Relaxed point defects in AgCuS (Cmcm)

Each is one defect in a periodic cell, named by the atoms that it adds and removes. Nearby atoms may have rearranged, and its site needn't be the most stable one. Unless it was free, the lattice is the bulk crystal's, which may come from another functional.

One Ag vacancy (Ag23Cu24S24), relaxed in r2SCAN:
71
Lattice="0 6.7625 -8.2722 0 0 -16.5444 -11.7974 13.5249 -16.5444" pbc="T T T"
Ag -9.881 16.815 -33.115
S -7.866 12.229 -31.02
Cu -9.845 13.326 -31.035
Cu -5.899 13.339 -31.017
S -9.845 15.593 -31.013
Ag -7.891 13.537 -28.958
Ag -9.833 16.906 -28.953
Cu -7.869 10.332 -26.89
Cu -3.928 10.332 -26.89
S -9.839 11.426 -26.868
S -5.899 11.445 -26.888
Cu -9.829 13.691 -26.885
S -7.869 14.827 -26.883
Ag -5.899 10.15 -24.818
Ag -7.872 13.525 -24.817
Ag -9.881 16.997 -24.791
S 0 5.506 -22.858
Cu -1.952 6.564 -22.763
S -5.899 8.852 -22.75
Cu -7.884 9.945 -22.757
Cu -3.913 9.945 -22.757
S -7.869 12.223 -22.751
S -9.839 15.624 -22.766
S -3.931 5.467 -22.748
S -1.953 8.831 -22.74
Cu -5.899 13.327 -22.741
Cu -9.829 13.359 -22.748
Ag 0 6.593 -20.673
Ag -3.906 6.774 -20.686
Ag -5.899 10.144 -20.681
Ag -7.891 13.513 -20.676
Ag -9.9 16.906 -20.681
Cu 0 3.481 -18.627
S -1.959 4.664 -18.595
Cu -1.968 6.928 -18.613
Cu -5.899 6.96 -18.62
S -3.928 8.064 -18.611
Cu -7.884 10.342 -18.604
Cu -3.913 10.342 -18.604
S -5.899 11.436 -18.611
S -9.845 11.457 -18.621
Cu -9.845 13.724 -18.598
S -7.866 14.82 -18.613
Ag -1.917 3.29 -16.57
Ag -3.926 6.762 -16.544
Ag -5.899 10.138 -16.543
Ag -7.866 13.525 -16.544
Cu 0 3.224 -14.454
S -3.928 5.46 -14.478
Cu -1.968 6.597 -14.476
S -5.899 8.842 -14.473
S -1.959 8.861 -14.493
Cu -7.869 9.955 -14.471
Cu -3.928 9.955 -14.471
S 0 5.497 -14.438
Ag -1.964 3.381 -12.408
Ag -3.906 6.751 -12.403
Ag -5.899 10.144 -12.408
S 0 1.265 -10.378
Cu 0 3.538 -10.362
S -1.953 4.694 -10.348
Cu -5.899 6.949 -10.344
Cu -1.952 6.961 -10.326
S -3.931 8.058 -10.341
Ag 0 0 -8.272
Ag -3.931 6.762 -8.272
Ag -1.917 3.472 -8.246
Cu 0 3.281 -6.19
Ag 0 0.169 -4.144
Ag -1.897 3.381 -4.136
S 0 1.256 -1.958
